Relaxed structures from a DFT study of C on O's site next to Si on Hf's site in HfO2 (P21/c)

They can include metastable forms and reference structures, such as a clean host or a free molecule. Learned potentials proposed many of the starting structures, and made any amorphous part.

A periodic cell (CHf47O95Si, charge +3, net moment 1 μB), relaxed in r2SCAN:
144
Lattice="-4.2421 10.3633 -5.2226 4.2421 10.3633 5.2226 11.0983 -5.1817 -5.2226" pbc="T T T"
Hf 7.654 7.629 -9.007
O 6.425 6.45 -7.844
O 6.616 3.887 -7.714
O 6.62 9.133 -7.734
O 8.452 1.779 -6.998
O 3.406 6.875 -7.048
C 9.3 8.495 -7.037
Hf 5.04 2.768 -6.759
Hf -0.003 8.018 -6.728
Hf 5.073 8.001 -6.732
Hf 7.179 10.651 -6.355
Hf 7.29 0.219 -6.325
Hf 2.199 5.396 -6.323
Hf 2.194 10.581 -6.313
Hf 7.198 5.258 -6.222
O 8.865 9.395 -6.157
O 9.026 -0.831 -6.061
O 9.053 4.447 -6.135
O 3.916 4.289 -6.011
O -1.204 9.531 -5.972
O 3.916 9.501 -6.041
O 10.843 11.662 -5.352
O 10.839 -3.83 -5.309
O 5.728 1.354 -5.332
O 10.856 1.353 -5.343
O 0.629 6.522 -5.338
O 5.708 6.512 -5.313
O 0.628 11.706 -5.296
O 5.697 11.731 -5.34
O 6.231 3.868 -5.093
O 1.113 9.048 -5.11
O 6.216 9.045 -5.119
O 8.124 6.189 -4.589
O 8.061 11.209 -4.492
O 8.022 0.874 -4.409
O 2.929 6.063 -4.426
O 2.941 11.218 -4.412
O -2.157 11.349 -4.303
Hf 9.725 -0.188 -4.153
Hf 9.763 4.995 -4.171
Hf 9.772 10.141 -4.159
Hf 4.61 4.977 -4.103
Hf 4.652 10.137 -4.118
Hf -0.466 10.184 -4.113
Hf 9.762 15.302 -4.13
Hf 6.854 2.369 -3.672
Hf 11.987 2.396 -3.708
Hf 12.035 7.544 -3.677
Hf 1.758 7.568 -3.712
Hf 6.874 7.575 -3.718
Hf 1.827 12.747 -3.727
Hf 6.864 12.723 -3.72
Hf 11.984 12.732 -3.695
O 8.563 3.54 -3.455
O 8.622 -1.757 -3.446
O 3.447 3.491 -3.358
O -1.634 8.642 -3.44
O 3.477 8.645 -3.409
O 8.583 8.679 -3.432
O 3.501 13.837 -3.416
O 8.581 13.802 -3.438
O -1.862 14.064 -3.145
O 10.429 6.44 -2.781
O 5.29 1.257 -2.705
O 10.376 1.293 -2.744
O 5.313 6.439 -2.717
O 0.178 6.477 -2.726
O 5.294 11.611 -2.723
O 10.397 11.58 -2.745
O 5.31 16.813 -2.724
O 10.925 9.104 -2.552
O 0.181 11.756 -2.625
O 5.817 -1.255 -2.505
O 0.678 3.95 -2.5
O 5.773 3.924 -2.475
O 10.905 3.936 -2.514
O 5.8 9.093 -2.498
O 0.68 9.159 -2.517
O 5.814 14.281 -2.507
O 0.706 14.168 -2.412
O 7.653 6.863 -1.868
O 2.499 1.703 -1.785
O 7.614 1.741 -1.81
O 12.717 1.7 -1.829
O 2.526 6.872 -1.83
O 12.729 6.915 -1.791
O 7.612 12.04 -1.848
O 2.511 12.089 -1.784
O 2.517 17.298 -1.776
Hf 9.341 7.995 -1.551
Hf -0.899 2.828 -1.54
Hf 4.207 2.801 -1.493
Hf 9.321 2.855 -1.537
Hf -0.904 8.005 -1.548
Hf 4.247 7.961 -1.529
Hf 4.252 13.169 -1.511
Si -0.137 13.003 -1.403
Hf 1.317 0.217 -1.065
Hf 1.32 5.426 -1.092
Hf 6.452 5.404 -1.09
Hf 11.558 5.391 -1.093
Hf 1.425 10.511 -1.075
Hf 6.434 10.561 -1.08
Hf 1.375 15.787 -1.08
O 8.149 4.319 -0.797
O 13.284 4.303 -0.79
O 3.089 9.457 -0.785
O 8.152 9.465 -0.797
O 3.067 14.684 -0.809
O 2.969 4.216 -0.672
O -0.107 11.786 -0.207
O 4.851 6.49 -0.1
O 10.002 6.52 -0.135
O 4.866 11.683 -0.098
O 0.223 14.132 -0.009
O 0.214 3.869 0.093
O 10.476 3.857 0.099
O 5.383 9.008 0.127
O 10.482 9.039 0.088
O 0.216 9.061 0.096
O 5.371 14.204 0.113
O 0.245 19.391 0.134
O 5.35 3.869 0.155
O 12.317 6.042 0.816
O 2.094 6.1 0.774
O 7.199 6.08 0.798
O 2.075 11.173 0.848
O 7.199 11.257 0.794
O 2.043 16.382 0.828
Hf 3.8 5.024 1.08
Hf 8.92 4.981 1.09
Hf 3.821 10.135 1.122
Hf 8.904 10.149 1.083
Hf 3.812 15.339 1.086
Hf 6.036 7.568 1.539
Hf 11.121 7.557 1.506
Hf 6.003 12.731 1.536
O 2.625 8.626 1.816
O 7.721 8.676 1.842
O 2.629 13.814 1.786
O 4.472 6.398 2.51
O 4.433 11.621 2.525
O 4.926 9.108 2.755
Hf 3.338 7.976 3.702

A periodic cell (CHf47O95Si, charge +2), relaxed in r2SCAN:
144
Lattice="-4.2421 10.3633 -5.2226 4.2421 10.3633 5.2226 11.0983 -5.1817 -5.2226" pbc="T T T"
Hf 7.724 7.65 -8.907
O 6.362 6.442 -7.851
O 6.633 3.896 -7.717
O 6.579 9.156 -7.733
C 9.141 8.294 -7.062
O 8.454 1.773 -7.002
O 3.393 6.881 -7.043
Hf 5.056 2.778 -6.769
Hf -0.012 8.014 -6.728
Hf 5.069 8.003 -6.734
Hf 7.212 10.629 -6.353
Hf 7.291 0.217 -6.332
Hf 2.197 5.396 -6.321
Hf 2.19 10.584 -6.315
Hf 7.22 5.307 -6.246
O 9.028 -0.839 -6.058
O 9.06 4.449 -6.135
O 8.815 9.342 -6.144
O 3.917 4.29 -6.016
O -1.205 9.526 -5.978
O 3.901 9.499 -6.039
O 10.844 11.664 -5.359
O 10.839 -3.839 -5.303
O 5.729 1.357 -5.338
O 10.853 1.356 -5.344
O 0.626 6.518 -5.336
O 5.71 6.518 -5.314
O 0.623 11.707 -5.3
O 5.702 11.724 -5.338
O 6.246 3.882 -5.108
O 1.111 9.045 -5.11
O 6.192 9.04 -5.109
O 8.11 6.165 -4.552
O 8.063 11.213 -4.49
O 8.023 0.875 -4.417
O 2.933 6.061 -4.426
O 2.939 11.227 -4.42
O -2.162 11.32 -4.307
Hf 9.764 4.993 -4.168
Hf 9.754 10.111 -4.199
Hf 9.733 -0.195 -4.148
Hf 4.622 4.975 -4.113
Hf 4.649 10.141 -4.121
Hf -0.471 10.176 -4.112
Hf 9.779 15.328 -4.126
Hf 6.861 2.373 -3.685
Hf 11.987 2.395 -3.708
Hf 12.033 7.549 -3.681
Hf 1.758 7.564 -3.709
Hf 6.866 7.574 -3.716
Hf 1.815 12.744 -3.718
Hf 6.873 12.724 -3.721
Hf 11.976 12.723 -3.7
O 8.573 3.528 -3.457
O 8.596 -1.747 -3.444
O 3.455 3.486 -3.37
O -1.63 8.627 -3.444
O 3.472 8.649 -3.408
O 8.572 8.675 -3.418
O 3.492 13.841 -3.411
O 8.589 13.808 -3.44
O -1.807 14.063 -3.19
O 10.429 6.442 -2.781
O 10.398 11.576 -2.756
O 5.292 1.26 -2.712
O 10.385 1.299 -2.748
O 5.309 6.438 -2.72
O 0.177 6.468 -2.725
O 5.301 11.613 -2.724
O 5.303 16.808 -2.724
O 10.921 9.1 -2.558
O 0.188 11.734 -2.63
O 5.807 -1.255 -2.505
O 0.678 3.942 -2.491
O 5.778 3.926 -2.481
O 10.906 3.94 -2.511
O 0.68 9.149 -2.513
O 5.795 9.095 -2.492
O 5.812 14.281 -2.506
O 0.682 14.153 -2.404
O 7.645 6.869 -1.854
O 2.502 1.709 -1.783
O 7.615 1.739 -1.818
O 12.722 1.708 -1.829
O 2.52 6.876 -1.828
O 12.728 6.916 -1.789
O 7.617 12.047 -1.845
O 2.531 12.07 -1.797
O 2.513 17.286 -1.777
Hf 9.339 7.995 -1.55
Hf -0.888 2.817 -1.51
Hf 4.21 2.807 -1.496
Hf 9.329 2.842 -1.536
Hf -0.905 8.005 -1.546
Hf 4.242 7.963 -1.524
Hf 4.251 13.168 -1.513
Si -0.228 12.997 -1.423
Hf 1.312 0.228 -1.051
Hf 1.318 5.419 -1.083
Hf 6.448 5.405 -1.087
Hf 11.562 5.393 -1.092
Hf 1.417 10.521 -1.078
Hf 6.436 10.566 -1.081
Hf 1.358 15.772 -1.084
O 8.15 4.313 -0.799
O 13.285 4.31 -0.794
O 3.084 9.457 -0.78
O 8.151 9.469 -0.795
O 3.057 14.671 -0.803
O 2.989 4.24 -0.699
O -0.111 11.781 -0.208
O 4.863 6.503 -0.103
O 9.997 6.519 -0.136
O 4.869 11.687 -0.098
O 0.19 14.128 -0.014
O 0.229 3.871 0.119
O 10.477 3.854 0.1
O 5.383 9.017 0.131
O 10.478 9.039 0.086
O 0.221 9.06 0.099
O 5.368 14.206 0.117
O 0.244 19.387 0.134
O 5.352 3.869 0.159
O 12.308 6.041 0.819
O 2.096 6.107 0.773
O 7.201 6.077 0.8
O 2.078 11.182 0.843
O 7.197 11.255 0.798
O 2.037 16.371 0.826
Hf 3.788 5.005 1.1
Hf 8.918 4.976 1.087
Hf 3.821 10.136 1.124
Hf 8.903 10.149 1.084
Hf 3.804 15.332 1.092
Hf 6.029 7.564 1.537
Hf 11.116 7.556 1.508
Hf 6.003 12.733 1.539
O 2.625 8.632 1.817
O 7.72 8.67 1.838
O 2.63 13.81 1.795
O 4.473 6.395 2.505
O 4.436 11.622 2.527
O 4.927 9.108 2.756
Hf 3.338 7.983 3.704

A periodic cell (CHf47O95Si, charge -2), relaxed in r2SCAN:
144
Lattice="-4.2421 10.3633 -5.2226 4.2421 10.3633 5.2226 11.0983 -5.1817 -5.2226" pbc="T T T"
Hf 7.7 7.527 -8.949
Hf 7.71 2.527 -8.821
O 5.992 6.739 -8.159
O 6.683 9.158 -7.727
C 6.829 4.22 -7.545
O 8.455 6.731 -7.081
O 8.566 1.704 -7.005
O 3.325 6.946 -7.01
Hf -0.02 7.995 -6.757
Hf 5.198 2.943 -6.702
Hf 5.112 7.955 -6.739
Si 7.855 5.279 -6.446
Hf 7.314 0.238 -6.318
Hf 2.188 5.415 -6.306
Hf 2.215 10.573 -6.305
Hf 7.304 10.583 -6.313
O 9.217 4.379 -6.107
O 9.027 -0.885 -6.022
O 3.863 4.335 -6.017
O -1.18 9.5 -6.043
O 3.929 9.514 -6.012
O 9.023 9.476 -6.035
O 10.891 -3.854 -5.395
O 5.758 1.284 -5.34
O 10.89 1.324 -5.333
O 0.592 6.531 -5.341
O 10.848 6.521 -5.336
O 0.645 11.701 -5.333
O 5.752 11.707 -5.333
O 10.815 11.705 -5.323
O 5.525 6.628 -5.229
O 1.133 9.033 -5.112
O 6.274 9.053 -5.123
O 6.06 3.733 -4.936
O 7.941 5.9 -4.763
O -2.143 11.248 -4.457
O 8.079 0.91 -4.436
O 2.868 6.025 -4.389
O 2.944 11.231 -4.39
O 8.061 11.221 -4.401
Hf 9.758 -0.223 -4.121
Hf 4.66 4.989 -4.144
Hf 9.786 4.952 -4.127
Hf -0.447 10.15 -4.147
Hf 4.68 10.141 -4.14
Hf 9.783 10.162 -4.123
Hf 9.832 15.386 -4.044
Hf 6.847 7.486 -3.801
Hf 6.853 2.357 -3.685
Hf 12.002 2.367 -3.682
Hf 1.775 7.561 -3.704
Hf 11.987 7.556 -3.704
Hf 1.766 12.735 -3.688
Hf 6.936 12.751 -3.667
O 8.615 8.566 -3.5
O 8.503 -1.611 -3.391
O 3.447 3.489 -3.376
O 8.583 3.491 -3.426
O -1.543 8.601 -3.445
O 3.493 8.636 -3.415
O -1.66 13.807 -3.371
O 3.468 13.843 -3.406
O 8.633 13.845 -3.416
O 10.416 6.424 -2.758
O 5.293 1.253 -2.724
O 10.407 1.281 -2.727
O 0.218 6.433 -2.722
O 5.308 6.432 -2.68
O 0.191 11.614 -2.721
O 5.305 11.625 -2.73
O 10.443 11.637 -2.704
O 5.282 16.812 -2.74
O 5.771 -1.238 -2.502
O 0.674 3.927 -2.493
O 10.907 3.926 -2.487
O 0.729 9.108 -2.487
O 5.82 9.087 -2.528
O 10.891 9.104 -2.502
O 0.655 14.276 -2.459
O 5.789 14.299 -2.498
O 5.781 3.918 -2.419
O 7.676 6.776 -1.957
O 2.509 1.71 -1.829
O 7.624 1.723 -1.783
O 12.728 1.732 -1.789
O 2.512 6.903 -1.782
O 12.721 6.911 -1.807
O 2.5 12.093 -1.787
O 7.638 12.09 -1.811
O 2.499 17.272 -1.812
Hf 9.32 7.966 -1.566
Hf -0.888 2.812 -1.531
Hf 4.219 2.808 -1.516
Hf 9.343 2.809 -1.512
Hf -0.819 7.931 -1.548
Hf 4.243 7.987 -1.527
Hf -0.908 13.167 -1.517
Hf 4.228 13.183 -1.52
Hf 1.334 0.212 -1.11
Hf 1.345 5.382 -1.079
Hf 6.434 5.39 -1.082
Hf 11.577 5.393 -1.06
Hf 1.329 10.581 -1.087
Hf 6.462 10.604 -1.123
Hf 1.313 15.796 -1.044
O 3.036 4.286 -0.761
O 8.148 4.287 -0.786
O 13.271 4.315 -0.798
O 8.137 9.445 -0.837
O 3.051 9.5 -0.816
O 3.029 14.683 -0.808
O 4.861 6.509 -0.095
O 9.955 6.512 -0.143
O 4.873 11.693 -0.133
O 0.237 3.841 0.109
O 10.476 3.851 0.122
O 5.361 9.022 0.097
O 10.463 9.02 0.094
O 0.237 14.208 0.118
O 5.33 14.21 0.109
O 0.255 19.401 0.079
O 5.35 3.851 0.161
O 0.256 9.025 0.15
O 2.071 6.035 0.833
O 7.202 6.083 0.778
O 12.254 6.06 0.823
O 2.066 11.228 0.81
O 7.191 11.238 0.78
O 2.048 16.424 0.824
Hf 3.78 4.945 1.132
Hf 8.912 4.967 1.083
Hf 3.798 10.144 1.075
Hf 8.91 10.147 1.063
Hf 3.755 15.352 1.079
Hf 5.997 7.554 1.522
Hf 11.116 7.573 1.52
Hf 6.014 12.747 1.511
O 2.619 8.641 1.803
O 7.711 8.65 1.791
O 2.605 13.82 1.798
O 4.431 6.433 2.513
O 4.436 11.622 2.467
O 4.928 9.106 2.706
Hf 3.35 8.01 3.727
